Relaxed surfaces of LuPt3B (P4mm)

Miller indices refer to the conventional cell with roughly a = 3.9 Å, c = 5.0 Å. A slab's termination, or an adsorbate's site, needn't be the most stable one. Unless it was free, the lattice is the bulk crystal's, which may come from another functional.

A (111) slab (6 B, 6 Lu and 18 Pt atoms), relaxed in r2SCAN with the first 10 atoms held:
30
Lattice="5.5543 0 0 2.7772 5.7373 0 0 0 28.3769" pbc="T T F"
B 2.777 4.859 12.48
Lu 2.777 0.364 13.167
Pt 4.166 3.341 13.227
Pt 6.943 3.341 13.227
Pt 5.554 0.905 13.466
B 5.554 3.515 14.91
Lu 2.777 4.757 15.597
Pt 1.389 1.997 15.657
Pt 4.166 1.997 15.657
Pt 5.554 5.298 15.897
B 5.554 1.848 7.911
Pt 1.376 0.41 8.399
Pt 4.178 0.41 8.399
Lu 2.777 3.266 8.448
Pt 5.554 3.735 8.458
B 2.777 0.473 10.054
Lu 5.554 1.799 10.703
Pt 4.173 4.662 10.796
Pt 6.936 4.662 10.796
Pt 2.777 2.25 11.036
B 2.777 2.205 17.333
Pt 1.374 0.701 18.075
Pt 4.18 0.701 18.075
Lu 5.554 3.407 18.143
Pt 2.777 3.97 18.314
B 5.554 0.765 19.916
Lu 2.777 1.945 20.337
Pt 4.217 4.977 20.402
Pt 6.891 4.977 20.402
Pt 5.554 2.585 20.846

A (001) slab (3 B, 3 Lu and 9 Pt atoms), relaxed in r2SCAN with the first 5 atoms held:
15
Lattice="3.9275 0 0 0 3.9275 0 0 0 28.2853" pbc="T T F"
Pt 1.964 0 12.64
Pt 0 1.964 12.64
B 1.964 1.964 13.607
Lu 0 0 15.027
Pt 1.964 1.964 15.645
Pt 1.964 0 7.616
Pt 0 1.964 7.616
B 1.964 1.964 8.57
Lu 0 0 9.793
Pt 1.964 1.964 10.625
Pt 1.964 0 17.683
Pt 0 1.964 17.683
B 1.964 1.964 18.702
Lu 0 0 19.874
Pt 1.964 1.964 20.727

A (112) slab (6 B, 6 Lu and 18 Pt atoms), relaxed in r2SCAN with the first 12 atoms held:
30
Lattice="5.5543 0 0 0 7.487 0 0 0 26.0627" pbc="T T F"
Pt 2.777 7.15 10.994
B 0 3.724 11.344
Pt 1.389 2.045 11.558
Pt 4.166 2.045 11.558
Lu 2.777 4.675 12.397
Pt 0 5.09 12.856
B 2.777 1.663 13.207
Pt 1.389 7.472 13.42
Pt 4.166 7.472 13.42
Lu 0 2.615 14.26
Pt 2.777 3.03 14.718
B 0 7.09 15.069
B 0 0.231 7.93
Pt 1.385 6.23 7.897
Pt 4.169 6.23 7.897
Lu 2.777 1.266 8.785
Pt 0 1.858 9.017
B 2.777 5.805 9.466
Pt 1.404 4.122 9.729
Pt 4.151 4.122 9.729
Lu 0 6.795 10.492
Pt 1.402 5.433 15.273
Pt 4.152 5.433 15.273
Lu 2.777 0.516 16.145
Pt 0 0.813 16.754
Pt 1.329 3.197 16.981
Pt 4.226 3.197 16.981
B 2.777 4.806 16.958
Lu 0 5.637 17.762
Pt 2.777 6.254 18.33

A (223) slab (10 B, 10 Lu and 30 Pt atoms), relaxed in r2SCAN with the first 20 atoms held:
50
Lattice="5.5543 0 0 2.7772 13.0473 0 0 0 26.1586" pbc="T T F"
Pt 2.777 0.796 11.058
Pt 1.389 3.234 11.277
Pt 4.166 3.234 11.277
Lu 2.777 5.957 11.732
B 2.777 10.502 11.894
Pt 5.554 6.433 12.127
Pt 4.166 8.871 12.346
Pt 6.943 8.871 12.346
Lu 5.554 11.594 12.801
B 2.777 3.091 12.963
Pt 2.777 12.07 13.196
Pt 1.389 1.461 13.414
Pt 4.166 1.461 13.414
Lu 5.554 4.184 13.869
B 5.554 8.728 14.032
Pt 2.777 4.659 14.264
Pt 4.166 7.098 14.483
Pt 6.943 7.098 14.483
Lu 2.777 9.821 14.938
B 5.554 1.318 15.1
B 5.556 0.97 7.962
Pt 4.162 12.539 8.154
Pt 6.947 12.542 8.154
Lu 2.777 2.132 8.672
Pt 5.555 2.736 8.809
B 2.778 6.588 8.975
Pt 1.398 5.1 9.17
Pt 4.157 5.1 9.169
Lu 5.555 7.837 9.75
B 5.554 12.279 9.763
Pt 2.778 8.308 9.895
Pt 4.179 10.657 10.229
Pt 6.931 10.658 10.228
Lu 5.555 0.396 10.635
B 5.554 4.884 10.811
Pt 5.555 10.288 15.28
Pt 4.187 12.751 15.524
Pt 6.924 12.751 15.524
Lu 2.774 2.392 16.05
B 2.776 6.783 16.237
Pt 1.323 5.212 16.498
Pt 4.227 5.214 16.501
Pt 5.552 2.8 16.565
Lu 5.552 7.934 16.932
B 5.556 12.354 17.307
Pt 2.775 8.368 17.51
Pt 4.111 10.768 17.504
Pt 6.998 10.769 17.506
Lu 5.557 0.271 17.93
Pt 2.781 0.947 18.445

A (211) slab (7 B, 7 Lu and 21 Pt atoms), relaxed in r2SCAN with the first 13 atoms held:
35
Lattice="6.3741 0 0 -1.5342 7.3281 0 0 0 26.2205" pbc="T T F"
Pt 3.288 2.038 10.977
B 0.095 5.199 11.296
Pt 4.498 4.397 11.806
Pt 1.7 4.139 11.969
Pt -0.666 6.755 12.635
Lu 2.423 6.819 12.594
B 4.05 2.588 12.954
Pt 2.078 1.785 13.464
Pt 5.654 1.528 13.627
Pt 3.288 4.143 14.293
Lu 0.003 4.208 14.252
B 0.095 7.304 14.612
Pt 4.498 6.501 15.121
Pt 2.074 7.205 7.841
Lu -1.397 7.295 7.855
B 0.177 3.053 8.229
Pt 1.849 2.019 8.48
Pt 4.673 2.32 8.541
Pt -0.601 4.677 9.227
Lu 2.501 4.659 9.266
B 4.1 0.493 9.735
Pt 0.546 7 10.156
Pt 4.157 6.701 10.342
Lu 0.144 2.057 10.908
Pt 1.688 6.23 15.264
Pt 0.878 1.591 15.861
Lu 3.956 1.627 16.004
B 4.04 4.756 16.423
Pt 2.07 3.88 16.82
Pt -0.705 3.726 17.043
Pt 3.177 6.381 17.519
Lu -0.063 6.467 17.472
B 1.62 2.05 17.805
Pt 6.032 1.276 18.208
Pt 3.191 1.077 18.613

A (212) slab (8 B, 8 Lu and 24 Pt atoms), relaxed in r2SCAN with the first 15 atoms held:
40
Lattice="6.3741 0 0 -2.42 8.4421 0 0 0 26.4819" pbc="T T F"
Pt 3.612 1.035 11.383
Pt 0.814 1.147 11.666
B 3.164 5.475 11.937
Lu -0.882 3.401 12.031
Pt 2.402 3.429 12.103
Pt 1.192 5.823 12.822
Pt -1.605 5.935 13.105
B 3.164 1.821 13.376
Pt -0.018 8.217 13.542
Lu 3.072 8.189 13.471
Pt 1.192 2.169 14.261
Pt 4.769 2.281 14.545
B 0.744 6.608 14.816
Lu 3.072 4.535 14.91
Pt -0.018 4.563 14.981
B -0.71 7.982 7.891
Pt -1.395 6.048 8.014
Lu 2.092 6.199 8.031
Pt 6.202 0.03 8.543
Pt 3.408 0.148 8.662
B -0.792 4.316 9.052
Pt 4.912 2.379 9.242
Lu 1.723 2.284 9.324
Pt 3.624 4.657 9.934
Pt 0.854 4.816 10.114
B 5.593 0.757 10.484
Lu -0.71 7.144 10.609
Pt 2.425 7.107 10.693
Pt -1.217 7.013 15.667
Pt 2.346 7.123 15.896
B 0.67 2.994 16.336
Lu 3.051 0.916 16.464
Pt 0.021 0.953 16.496
Pt 5.026 3.356 17.053
Pt 2.253 3.431 17.542
Pt 3.853 5.632 17.628
Lu 0.509 5.764 17.659
B -1.802 7.66 17.733
Pt 2.486 7.997 18.383
Pt -0.208 8.205 18.848

A (101) slab (10 B, 10 Lu and 30 Pt atoms), relaxed in r2SCAN with the first 24 atoms held:
50
Lattice="6.3741 0 0 0 7.855 0 0 0 30.7069" pbc="T T F"
Pt 6.032 1.964 12.336
Pt 6.032 5.891 12.336
Pt 3.234 1.964 12.641
Pt 3.234 5.891 12.641
Lu 1.537 0 13.807
Lu 1.537 3.927 13.807
Pt 4.822 0 13.883
Pt 4.822 3.927 13.883
B 5.584 1.964 14.479
B 5.584 5.891 14.479
Pt 3.612 1.964 15.43
Pt 3.612 5.891 15.43
Pt 0.814 1.964 15.734
Pt 0.814 5.891 15.734
Lu 5.492 0 16.9
Lu 5.492 3.927 16.9
Pt 2.402 0 16.977
Pt 2.402 3.927 16.977
B 3.164 1.964 17.572
B 3.164 5.891 17.572
Pt 1.192 1.964 18.523
Pt 1.192 5.891 18.523
Pt 4.769 1.964 18.828
Pt 4.769 5.891 18.828
Pt 3.312 0 7.778
Lu 0.4 0 7.947
B 4.039 1.822 8.227
B 4.039 6.033 8.227
Pt 3.918 3.927 8.409
Pt 2.134 2.016 9.25
Pt 2.134 5.839 9.25
Pt 5.721 2.097 9.343
Pt 5.721 5.758 9.343
Lu 4.067 0 10.61
Pt 0.789 0 10.731
Pt 0.916 3.927 10.828
Lu 4.19 3.927 11.028
B 1.635 1.941 11.369
B 1.635 5.914 11.369
Lu 3.009 0 20.035
Pt 0.037 3.927 19.974
Pt 0.009 0 20.117
Lu 3.099 3.927 20.198
B 0.737 1.93 20.737
B 0.737 5.925 20.737
Pt 5.026 2.015 21.525
Pt 5.026 5.84 21.525
Pt 2.322 1.959 22.028
Pt 2.322 5.896 22.028
Lu 0.343 3.927 22.639

A (312) slab (10 B, 10 Lu and 30 Pt atoms), relaxed in r2SCAN with the first 18 atoms held:
50
Lattice="7.487 0 0 -0.7541 9.2918 0 0 0 26.1622" pbc="T T F"
Pt 6.748 1.835 11.087
Pt 2.627 6.481 11.087
Lu 2.057 3.485 11.589
Pt 5.009 7.763 11.863
B 5.069 2.836 12.073
Pt 1.321 0.342 12.201
Pt 4.688 4.988 12.201
Lu -0.003 6.638 12.702
Pt 3.703 1.624 12.976
B 3.009 5.989 13.186
Pt 6.748 3.495 13.314
Pt 2.627 8.141 13.314
Lu 6.178 0.499 13.815
Pt 1.643 4.777 14.089
B 0.949 9.142 14.299
Pt 1.321 2.002 14.427
Pt 4.688 6.648 14.427
Lu 4.118 3.652 14.928
Pt 0.317 5.985 8.024
B 4.236 8.791 7.991
Pt 4.577 1.52 8.063
Pt 2.801 7.526 8.375
Lu 7.185 3.093 8.464
B 2.979 2.72 8.808
Pt 6.73 0.039 8.872
Pt 2.653 4.745 8.866
Lu 5.205 6.386 9.359
Pt 1.629 1.409 9.499
B 0.994 5.74 9.913
Pt 4.684 3.384 9.984
Pt 0.522 7.935 10.014
Lu 3.982 0.153 10.498
Pt 7.046 4.606 10.783
B 6.377 8.964 10.976
Pt -0.459 7.977 15.177
Pt 3.444 0.49 15.448
Pt 6.742 5.17 15.447
B 7.116 2.969 15.477
Lu 2.007 6.79 16.11
Pt 5.853 1.697 16.503
B 5.111 6.156 16.606
Pt 1.327 3.719 16.685
Pt 4.588 8.272 16.731
Lu 0.952 0.703 17.06
B 3.7 0.109 17.516
Pt 3.401 2.245 17.496
Pt 3.704 4.949 17.496
Pt 6.916 6.87 17.63
Lu 6.338 4.091 17.927
Pt 1.707 8.151 18.488

A (201) slab (6 B, 6 Lu and 18 Pt atoms), relaxed in r2SCAN with the first 10 atoms held:
30
Lattice="3.9275 0 0 0 10.7816 0 0 0 25.4785" pbc="T T F"
Pt 1.964 1.026 11.278
Pt 0 6.417 11.278
B 1.964 7.318 11.63
Lu 0 3.249 12.147
Pt 1.964 9.215 12.372
Pt 0 0.311 13.106
Pt 1.964 5.702 13.106
B 1.964 1.212 13.459
Lu 0 7.924 13.976
Pt 1.964 3.109 14.201
Pt 1.964 2.811 7.808
Pt 0 7.972 7.851
B 1.964 8.745 8.122
Pt 1.964 10.693 8.534
Lu 0 4.866 8.58
Pt 0 1.779 9.474
Pt 1.964 7.099 9.465
B 1.964 2.679 9.842
Lu 0 9.603 10.223
Pt 1.964 4.566 10.592
Pt 0 5.001 14.86
Pt 1.964 10.346 14.88
B 1.964 5.975 15.361
Lu 0 1.828 15.917
Pt 1.964 7.85 16.279
Pt 1.964 4.183 16.733
Pt 0 9.755 16.694
B 1.964 10.59 16.982
Lu 0 6.13 17.331
Pt 1.964 1.637 17.823

A (113) slab (8 B, 8 Lu and 24 Pt atoms), relaxed in r2SCAN with the first 15 atoms held:
40
Lattice="5.5543 0 0 2.7772 9.7272 0 0 0 27.1301" pbc="T T F"
Lu 2.777 7.563 11.814
Pt 1.389 2.764 11.92
Pt 4.166 2.764 11.92
B 2.777 4.452 12.032
Pt 5.554 7.882 12.343
Lu 5.554 5.184 13.247
Pt 1.389 0.385 13.353
Pt 4.166 0.385 13.353
B 5.554 2.073 13.465
Pt 2.777 5.504 13.777
Lu 2.777 2.806 14.681
Pt 4.166 7.733 14.787
Pt 6.943 7.733 14.787
B 5.554 9.422 14.898
Pt 5.554 3.125 15.21
Pt 1.384 0.184 7.718
Pt 4.17 0.185 7.718
B 2.776 1.631 8.057
Lu 5.553 2.479 9.066
Pt 4.158 7.507 9.111
Pt 6.948 7.508 9.11
B 2.777 9.178 9.237
Pt 2.776 3.032 9.419
Lu 2.777 0.164 10.324
Pt 4.174 5.159 10.524
Pt 6.935 5.16 10.524
B 5.553 6.865 10.574
Pt 5.554 0.537 10.971
Lu 5.555 0.403 16.115
Pt 4.173 5.356 16.187
Pt 6.935 5.356 16.187
B 2.777 7.047 16.356
Pt 2.778 0.605 16.762
Pt 1.443 2.869 17.486
Pt 4.111 2.869 17.486
Lu 5.555 7.579 17.451
B 5.554 4.446 17.758
Pt 2.779 8.017 18.129
Lu 2.776 5.162 18.648
Pt 5.552 5.584 19.402

A (100) slab (4 B, 4 Lu and 12 Pt atoms), relaxed in r2SCAN with the first 10 atoms held:
20
Lattice="3.9275 0 0 0 5.0204 0 0 0 28.9862" pbc="T T F"
Pt 1.964 0.622 11.547
Pt 0 2.638 11.547
B 1.964 3.605 11.547
Lu 0 0.004 13.511
Pt 1.964 2.638 13.511
Pt 1.964 0.622 15.475
Pt 0 2.638 15.475
B 1.964 3.605 15.475
Lu 0 0.004 17.439
Pt 1.964 2.638 17.439
Pt 1.964 0.642 7.516
Pt 0 2.75 7.74
B 1.964 3.659 7.734
Lu 0 0.158 9.436
Pt 1.964 2.642 9.623
Pt 0 2.665 19.374
B 1.964 3.658 19.367
Pt 1.964 0.678 19.472
Pt 1.964 2.789 21.327
Lu 0 4.893 21.257
